Relaxed structures: Pm-3m SrMg(110) on Pm-3m FeNi3(110)

2 cells of SrMg(110) on 3 of FeNi3(110), with [1-10] along [1-11]; the film is strained by +2.7% and +2.7% in the plane and −1.5% along its normal. The learned potential PET-MAD placed the film on the substrate, for up to three pairs of terminations. DFT then relaxed up to 6 Å on each side of the interface, with the rest of the substrate held and the rest of the film rigid, and the same atoms of each slab alone.

The interface (15 Fe, 8 Mg, 45 Ni and 8 Sr atoms), relaxed in r2SCAN+rVV10:
76
Lattice="3.5046 4.9563 0 -7.0092 4.9563 0 0 0 35.84" pbc="T T F"
Ni 0 0 6.992
Fe -3.505 2.478 6.992
Fe 0 2.478 6.992
Ni -3.505 4.956 6.992
Ni 0 4.956 6.992
Fe -3.505 7.434 6.992
Ni -1.752 1.239 8.231
Ni -5.257 3.717 8.231
Ni -1.752 3.717 8.231
Ni 1.752 3.717 8.231
Ni -5.257 6.195 8.231
Ni -1.752 6.195 8.231
Fe 0 0 9.47
Ni -3.505 2.478 9.47
Ni 0 2.478 9.47
Fe -3.505 4.956 9.47
Fe 0 4.956 9.47
Ni -3.505 7.434 9.47
Ni -1.752 1.239 10.71
Ni -5.257 3.717 10.71
Ni -1.752 3.717 10.71
Ni 1.752 3.717 10.71
Ni -5.257 6.195 10.71
Ni -1.752 6.195 10.71
Ni 0 0 11.949
Fe -3.505 2.478 11.949
Fe 0 2.478 11.949
Ni -3.505 4.956 11.949
Ni 0 4.956 11.949
Fe -3.505 7.434 11.949
Ni -1.753 1.24 13.183
Ni -5.259 3.72 13.182
Ni -1.752 3.716 13.183
Ni 1.752 3.72 13.188
Ni -5.256 6.192 13.182
Ni -1.753 6.192 13.188
Ni 0.007 2.479 14.428
Fe -3.499 4.952 14.448
Fe -0.001 4.956 14.44
Fe 3.498 4.96 14.449
Ni -3.506 7.434 14.419
Ni -0.008 7.433 14.428
Ni -1.758 1.251 15.633
Ni -1.748 3.704 15.634
Ni -5.251 6.19 15.632
Ni -1.76 8.677 15.631
Ni 1.755 3.72 15.659
Ni -1.758 6.192 15.659
Ni -0.03 0.048 16.928
Ni -3.477 4.906 16.927
Ni -0.003 4.957 16.896
Fe -3.508 7.434 16.938
Fe 0.055 2.462 16.99
Fe -0.057 7.449 16.993
Ni -1.659 3.686 18.038
Ni 1.659 6.225 18.036
Ni 1.773 3.735 18.142
Ni -5.142 6.157 18.052
Ni -1.783 6.178 18.142
Ni -1.87 8.71 18.05
Mg -0.003 4.965 19.669
Mg -3.508 7.443 19.752
Sr -0.004 1.235 20.159
Sr -3.51 3.742 20.158
Sr 1.737 3.723 22.955
Sr -1.764 6.197 22.955
Mg -1.769 2.477 23.058
Mg -5.274 4.956 23.053
Sr -0.011 1.25 25.852
Sr -3.515 3.728 25.852
Mg -0.006 4.969 25.928
Mg -3.511 7.447 25.928
Mg -1.765 2.487 28.636
Mg -5.27 4.965 28.636
Sr 1.737 3.725 28.788
Sr -1.767 6.204 28.788

The strained slab of Pm-3m SrMg(110) alone (8 Mg and 8 Sr atoms), relaxed in r2SCAN+rVV10:
16
Lattice="3.5046 4.9563 0 -7.0092 4.9563 0 0 0 22.4" pbc="T T F"
Sr -0.01 1.256 6.853
Sr -3.514 3.735 6.853
Mg -0.009 4.973 7.06
Mg -3.514 7.452 7.06
Mg -1.761 2.497 9.655
Mg -5.265 4.975 9.655
Sr 1.744 3.735 9.803
Sr -1.76 6.214 9.803
Sr -0.007 1.261 12.646
Sr -3.512 3.739 12.646
Mg -0.003 4.98 12.722
Mg -3.508 7.458 12.722
Mg -1.761 2.498 15.43
Mg -5.266 4.976 15.43
Sr 1.741 3.736 15.582
Sr -1.764 6.214 15.582

The interface (15 Fe, 8 Mg, 45 Ni and 8 Sr atoms), relaxed in r2SCAN+rVV10:
76
Lattice="3.5046 4.9563 0 -7.0092 4.9563 0 0 0 35.84" pbc="T T F"
Ni -1.752 1.239 6.949
Ni -5.257 3.717 6.949
Ni -1.752 3.717 6.949
Ni 1.752 3.717 6.949
Ni -5.257 6.195 6.949
Ni -1.752 6.195 6.949
Fe 0 0 8.188
Ni -3.505 2.478 8.188
Ni 0 2.478 8.188
Fe -3.505 4.956 8.188
Fe 0 4.956 8.188
Ni -3.505 7.434 8.188
Ni -1.752 1.239 9.427
Ni -5.257 3.717 9.427
Ni -1.752 3.717 9.427
Ni 1.752 3.717 9.427
Ni -5.257 6.195 9.427
Ni -1.752 6.195 9.427
Ni 0 0 10.666
Fe -3.505 2.478 10.666
Fe 0 2.478 10.666
Ni -3.505 4.956 10.666
Ni 0 4.956 10.666
Fe -3.505 7.434 10.666
Ni -1.752 1.239 11.905
Ni -5.257 3.717 11.905
Ni -1.752 3.717 11.905
Ni 1.752 3.717 11.905
Ni -5.257 6.195 11.905
Ni -1.752 6.195 11.905
Ni -3.503 2.476 13.143
Fe -3.505 4.956 13.147
Fe 0 4.959 13.139
Ni -3.506 7.436 13.143
Fe -3.504 9.91 13.139
Ni 0 2.478 13.152
Ni -1.744 1.236 14.39
Ni -5.251 3.718 14.386
Ni -1.751 3.718 14.388
Ni 1.744 3.719 14.39
Ni -5.258 6.194 14.388
Ni -1.758 6.194 14.386
Ni -3.504 4.955 15.63
Ni -0.003 4.962 15.605
Fe -3.514 7.444 15.616
Fe 0.009 7.424 15.616
Ni -3.501 9.906 15.605
Fe 0 2.478 15.656
Ni -5.225 3.695 16.908
Ni -1.759 3.724 16.897
Ni 1.726 3.738 16.92
Ni -5.249 6.186 16.896
Ni -1.785 6.216 16.907
Ni 1.779 6.173 16.921
Ni -3.439 2.454 18.017
Fe -6.913 4.927 17.962
Fe -0.097 4.984 17.962
Ni -3.571 7.456 18.018
Ni 0.002 2.477 18.111
Fe -3.505 4.954 18.083
Mg -1.725 3.529 19.766
Mg -5.284 6.371 19.769
Sr -1.754 7.424 20.177
Sr 1.75 4.945 20.294
Sr -3.514 4.935 22.949
Sr -0.009 2.458 23.035
Mg -0.016 6.213 23.119
Mg -3.514 8.604 23.118
Sr 1.744 4.939 25.91
Sr -1.761 7.417 25.91
Mg -1.756 3.702 25.986
Mg -5.261 6.18 25.986
Mg -0.01 6.176 28.694
Mg -3.515 8.654 28.694
Sr -0.013 2.458 28.845
Sr -3.517 4.937 28.845
